Relaxed point defects in TiNb2C2 (C2/c)

Each is one defect in a periodic cell, named by the atoms that it adds and removes. Nearby atoms may have rearranged, and its site needn't be the most stable one. Unless it was free, the lattice is the bulk crystal's, which may come from another functional.

Se in place of one C atom (C23Nb24SeTi12), relaxed in r2SCAN:
60
Lattice="-3.4827 0 10.177 -9.8015 -4.7149 5.1083 19.6031 0 -10.2166" pbc="T T T"
Ti 12.915 -0.634 -6.388
Se 11.073 -3.938 -5.078
C 11.177 -0.754 -5.124
Nb 9.383 -0.655 -3.844
Nb 14.742 -0.654 -3.843
Ti 9.202 -4.101 -3.691
Nb 12.186 -2.221 -3.718
C 7.579 -0.795 -2.563
C 7.547 -3.943 -2.514
C 12.956 -0.71 -2.513
Nb 5.793 -4.082 -1.278
Nb 3.178 -2.38 -1.318
Nb 8.472 -2.375 -1.267
Ti 5.851 -0.65 -1.298
Ti 11.184 -0.633 -1.283
C 4.001 -3.938 -0.001
C 9.377 -3.931 -0.014
C 4.095 -0.777 -0.035
C 9.439 -0.787 -0.033
C 14.786 -0.769 -0.022
Ti 7.639 -4.066 1.244
Nb 4.978 -2.336 1.202
Nb 10.326 -2.342 1.233
Nb 12.964 -0.667 1.249
Nb 7.64 -0.641 1.234
Ti 2.252 -4.007 1.268
Nb -0.48 -2.349 1.316
Nb 2.386 -0.859 1.433
C 0.501 -3.94 2.537
C 5.866 -3.919 2.501
C 11.177 -0.795 2.532
C 5.806 -0.701 2.489
C 0.432 -0.786 2.577
Nb 6.702 -2.223 3.605
Nb -6.545 -4.095 3.742
Nb -1.297 -4.072 3.812
Nb 4.072 -4.012 3.827
Nb -3.959 -2.378 3.803
Nb 1.334 -2.372 3.844
Ti 4.07 -0.647 3.804
Ti -1.32 -0.658 3.856
C -3.097 -3.921 5.085
C 2.254 -3.929 5.098
C -3.068 -0.79 5.09
C 2.328 -0.783 5.066
Ti -4.842 -4.029 6.348
Nb -2.125 -2.341 6.326
Nb 0.524 -0.661 6.33
Ti 0.511 -4.078 6.355
Nb 3.154 -2.343 6.373
C -1.228 -3.932 7.612
C -1.279 -0.789 7.621
C -6.593 -3.929 7.658
Ti -3.143 -0.829 8.754
Nb -8.423 -4.048 8.925
Nb -3.037 -3.988 8.899
Nb -5.749 -2.365 8.961
C -4.839 -3.941 10.194
Ti -6.592 -4.082 11.448
C -8.3 -3.94 12.686
